Relaxed point defects in Ti2Ta4C5 (C2/m)

Each is one defect in a periodic cell, named by the atoms that it adds and removes. Nearby atoms may have rearranged, and its site needn't be the most stable one. Unless it was free, the lattice is the bulk crystal's, which may come from another functional.

Cu in place of one Ti atom (C30CuTa24Ti11), relaxed in r2SCAN:
66
Lattice="0 9.2965 0 8.1322 -4.6482 -0.0172 3.5875 0 -10.2225" pbc="T T T"
C 9.012 -1.526 -10.231
C 9.012 1.53 -10.231
C 6.298 3.119 -10.225
C 6.298 6.182 -10.225
Ta 10.004 -3.048 -8.952
Ta 10.004 3.052 -8.952
Ta 7.266 -1.63 -8.926
Cu 4.464 0.002 -8.941
Ti 9.821 0.002 -8.881
Ta 7.266 1.634 -8.926
Ta 4.56 2.993 -8.921
Ti 7.109 4.65 -8.868
Ta 4.56 6.308 -8.921
C 10.809 -4.646 -7.656
C 8.126 -3.107 -7.678
C 8.118 0.002 -7.68
C 2.704 3.098 -7.669
C 8.126 3.111 -7.678
C 5.398 4.65 -7.674
C 2.704 6.202 -7.669
C 5.438 -1.563 -7.644
C 5.438 1.567 -7.644
Ti 6.407 0.002 -6.473
Ti 3.703 4.65 -6.469
Ti 9.103 4.65 -6.458
Ta 8.979 -1.625 -6.415
Ta 3.554 1.604 -6.405
Ta 8.979 1.63 -6.415
Ta 6.275 3.052 -6.379
Ta 6.275 6.249 -6.379
Ta 3.554 7.697 -6.406
C 7.218 -1.523 -5.122
C 1.8 1.522 -5.109
C 7.218 1.527 -5.122
C 4.513 3.123 -5.117
C 4.513 6.178 -5.117
C 1.8 7.779 -5.11
Ta 8.176 -3.03 -3.837
Ta 5.467 -1.621 -3.835
Ti 2.603 0.002 -3.758
Ti 8.028 0.002 -3.787
Ta 5.467 1.625 -3.835
Ta 2.757 3.025 -3.827
Ta 8.176 3.034 -3.837
Ti 5.314 4.65 -3.76
Ta 2.757 6.275 -3.827
C 3.603 -1.541 -2.56
C 6.315 0.002 -2.575
C 3.603 1.546 -2.56
C 0.897 3.11 -2.558
C 6.315 3.106 -2.567
C 3.604 4.65 -2.563
C 0.897 6.19 -2.559
C 6.315 6.195 -2.567
C 0.895 0.002 -2.543
Ti 4.582 0.002 -1.36
Ti 1.905 4.65 -1.359
Ti 7.312 4.65 -1.366
Ta 7.146 -1.602 -1.322
Ta 1.721 1.635 -1.284
Ta 7.146 1.606 -1.322
Ta 4.455 3.026 -1.291
Ta 4.455 6.275 -1.291
Ta 1.721 7.666 -1.284
C 8.132 -3.097 -0.044
C 8.132 3.101 -0.044

Cu in place of one Ta atom (C30CuTa23Ti12), relaxed in r2SCAN:
66
Lattice="0 9.2965 0 8.1322 -4.6482 -0.0172 3.5875 0 -10.2225" pbc="T T T"
C 9.02 -1.519 -10.223
C 6.295 6.161 -10.222
Ta 7.228 1.639 -8.962
Ta 9.975 3.023 -8.953
Ta 10.001 -2.998 -8.929
Ta 7.265 -1.629 -8.931
Ti 4.404 0.042 -8.877
Ti 9.821 -0.006 -8.862
Cu 4.57 3.041 -8.938
Ti 7.081 4.635 -8.865
Ta 4.554 6.262 -8.927
C 5.402 -1.534 -7.668
C 10.784 -1.526 -7.659
C 2.696 0.014 -7.676
C 8.109 0.001 -7.673
C 8.101 3.114 -7.693
C 5.408 4.679 -7.661
C 2.695 6.182 -7.674
C 8.11 6.189 -7.667
C 5.417 1.506 -7.642
Ti 6.412 -0.012 -6.467
Ta 6.223 3.007 -6.464
Ti 3.708 4.648 -6.485
Ti 9.125 4.656 -6.485
Ta 8.942 -1.626 -6.382
Ta 8.956 1.636 -6.429
Ta 3.547 1.653 -6.439
Ta 6.26 6.291 -6.384
Ta 3.545 7.673 -6.408
C 7.22 -1.518 -5.103
C 1.801 1.519 -5.108
C 7.215 1.53 -5.131
C 4.505 3.131 -5.128
C 4.507 6.176 -5.116
C 1.797 7.777 -5.117
Ta 8.187 -3.031 -3.817
Ta 5.471 -1.619 -3.82
Ti 2.607 0.003 -3.765
Ti 8.036 -0.004 -3.767
Ta 5.478 1.631 -3.846
Ta 2.763 3.019 -3.822
Ta 8.182 3.018 -3.85
Ti 5.318 4.658 -3.782
Ta 2.765 6.274 -3.826
C 6.321 -3.1 -2.555
C 3.611 -1.541 -2.554
C 6.323 0.001 -2.566
C 3.619 1.545 -2.562
C 6.328 3.104 -2.584
C 3.616 4.653 -2.566
C 0.905 6.194 -2.56
C 0.907 -0.002 -2.547
C 0.905 3.113 -2.529
Ti 4.615 0.006 -1.358
Ti 7.315 4.618 -1.388
Ta 7.188 -1.643 -1.271
Ta 7.188 1.6 -1.299
Ta 4.5 3.035 -1.325
Ti 1.923 4.633 -1.345
Ta 4.462 6.278 -1.287
Ta 1.753 7.672 -1.287
Ta 1.748 1.64 -1.243
C 8.12 -3.123 -0.025
C 5.419 1.529 -0.015
C 2.744 3.128 -0.036
C 0.004 7.778 0.001

Cu in place of one C atom (C29CuTa24Ti12), relaxed in r2SCAN:
66
Lattice="0 9.2965 0 8.1322 -4.6482 -0.0172 3.5875 0 -10.2225" pbc="T T T"
C 3.598 1.537 -10.218
Ta 9.979 -3.034 -8.952
Ti 9.711 -0.099 -9.044
Ta 9.915 3.142 -9.028
Ta 4.667 6.288 -9.005
Ta 7.258 -1.615 -8.94
Ti 4.394 -0.001 -8.873
Ta 7.261 1.628 -8.938
Ta 4.544 3.06 -8.926
Ti 7.135 4.647 -8.882
C 8.122 -3.088 -7.667
C 5.415 -1.532 -7.675
C 2.694 0 -7.665
C 8.091 0.004 -7.688
C 5.399 1.56 -7.681
C 2.694 3.112 -7.666
C 8.106 3.116 -7.673
C 5.43 4.652 -7.661
Cu 2.694 5.982 -7.665
Ti 6.386 -0.002 -6.466
Ti 9.127 4.647 -6.475
Ta 8.977 -1.588 -6.422
Ta 3.542 1.614 -6.396
Ta 6.263 3.033 -6.408
Ta 6.26 6.276 -6.41
Ta 8.855 1.639 -6.343
Ti 3.81 4.549 -6.304
Ta 3.606 7.79 -6.32
C 9.923 -3.111 -5.13
C 7.231 -1.519 -5.119
C 7.19 1.532 -5.098
C 4.539 3.096 -5.08
C 4.531 6.174 -5.099
C 1.793 7.783 -5.108
Ta 2.756 6.265 -3.857
Ta 8.185 -3.017 -3.839
Ta 5.473 -1.609 -3.835
Ti 2.61 0.004 -3.755
Ti 8.031 0.006 -3.762
Ta 5.471 1.621 -3.811
Ta 2.756 3.026 -3.817
Ta 8.172 3.039 -3.812
Ti 5.339 4.656 -3.738
C 3.611 -1.545 -2.571
C 0.901 0.009 -2.554
C 6.324 0.002 -2.558
C 3.607 1.543 -2.554
C 0.901 3.113 -2.554
C 6.322 3.103 -2.555
C 3.61 4.65 -2.568
C 0.901 6.2 -2.554
C 6.327 6.191 -2.572
Ti 4.595 0.008 -1.388
Ti 1.902 4.654 -1.364
Ti 7.324 4.652 -1.37
Ta 7.178 -1.622 -1.309
Ta 1.748 1.632 -1.287
Ta 7.177 1.617 -1.269
Ta 4.461 3.039 -1.291
Ta 4.463 6.27 -1.315
Ta 1.761 7.687 -1.314
C 5.394 -1.552 -0.046
C 5.402 1.526 -0.027
C 2.702 3.129 -0.006
C 2.743 6.18 -0.028
C 0.008 7.783 0
